Relaxed point defects in In2Hf5N3 (R-3m)

Each is one defect in a periodic cell, named by the atoms that it adds and removes. Nearby atoms may have rearranged, and its site needn't be the most stable one. Unless it was free, the lattice is the bulk crystal's, which may come from another functional.

One N vacancy (Hf45In18N26), relaxed in r2SCAN:
89
Lattice="-3.2123 3.7093 17.5363 -8.0308 -4.6366 17.5363 -1.6062 -0.9273 35.0726" pbc="T T T"
Hf -3.213 -1.855 7.52
Hf -1.608 0.926 7.518
N -1.606 -0.927 8.772
In -3.213 -1.855 12.494
In -1.603 0.928 12.501
Hf -4.816 -2.781 14.948
Hf -3.205 0.001 14.94
N -1.624 -0.938 16.241
N -3.209 1.853 16.248
N -6.416 -3.704 16.255
N -4.819 -0.935 16.256
Hf -8.02 -4.63 17.55
Hf -3.204 -1.85 17.548
Hf -4.817 0.914 17.55
Hf -1.64 0.948 17.498
N -4.818 -2.782 18.811
N -3.238 -0.007 18.817
Hf -6.416 -3.704 20.145
Hf -4.819 -0.938 20.148
Hf -1.627 -0.94 20.12
Hf -3.184 1.838 20.114
In -8.037 -4.64 22.578
In -6.434 -1.851 22.588
In -3.206 -1.851 22.59
In -4.82 0.932 22.58
Hf -6.429 -3.712 25.051
Hf -8.032 -0.929 25.051
Hf -4.82 -0.924 25.051
Hf -1.607 -0.928 25.051
Hf -3.215 1.854 25.054
N -8.031 -2.782 26.307
N -4.819 -2.782 26.301
N -6.424 0 26.309
N -3.213 0.001 26.307
Hf -8.029 -4.636 27.565
Hf -6.424 -1.855 27.566
Hf -3.211 -1.854 27.563
Hf -4.816 0.929 27.567
In -6.428 -3.711 30.037
In -8.029 -0.923 30.032
In -4.813 -0.93 30.029
In -1.611 -0.93 30.031
In -3.21 1.857 30.038
Hf -8.03 -4.636 32.521
Hf -9.634 -1.863 32.478
Hf -6.428 -1.862 32.477
Hf -3.212 -1.855 32.482
Hf -4.814 0.933 32.477
N -8.031 -2.761 33.776
N -4.821 -2.784 33.785
N -6.431 0.003 33.793
N -3.212 0.004 33.784
Hf -6.39 -3.689 35.033
Hf -3.211 1.815 35.034
Hf -8.03 -0.939 35.084
Hf -4.829 -0.92 35.086
N -3.212 -1.855 36.376
N -9.644 -1.83 36.352
N -6.417 -1.829 36.353
N -4.838 0.909 36.353
Hf -8.03 -2.761 37.657
Hf -4.846 -2.798 37.651
Hf -6.434 0.005 37.685
Hf -3.212 0.033 37.651
In -9.633 -3.713 40.119
In -6.432 -3.714 40.12
In -8.032 -0.937 40.124
In -4.815 -0.931 40.116
Hf -8.033 -2.782 42.588
Hf -6.423 -0.003 42.588
N -8.031 -4.637 43.841
N -9.637 -1.854 43.843
N -6.424 -1.854 43.845
N -4.818 0.927 43.843
Hf -9.636 -3.708 45.104
Hf -6.425 -3.709 45.101
Hf -8.031 -0.926 45.102
Hf -4.815 -0.926 45.103
In -8.026 -2.783 47.568
In -6.424 0.006 47.566
Hf -9.642 -3.702 50.015
Hf -8.039 -0.926 50.013
N -9.618 -1.865 51.312
Hf -8.04 -2.776 52.621
N -9.619 -3.728 53.888
N -8.005 -0.934 53.889
Hf -9.618 -1.864 55.194
In -11.245 -2.777 57.656
Hf -11.241 -2.782 62.64
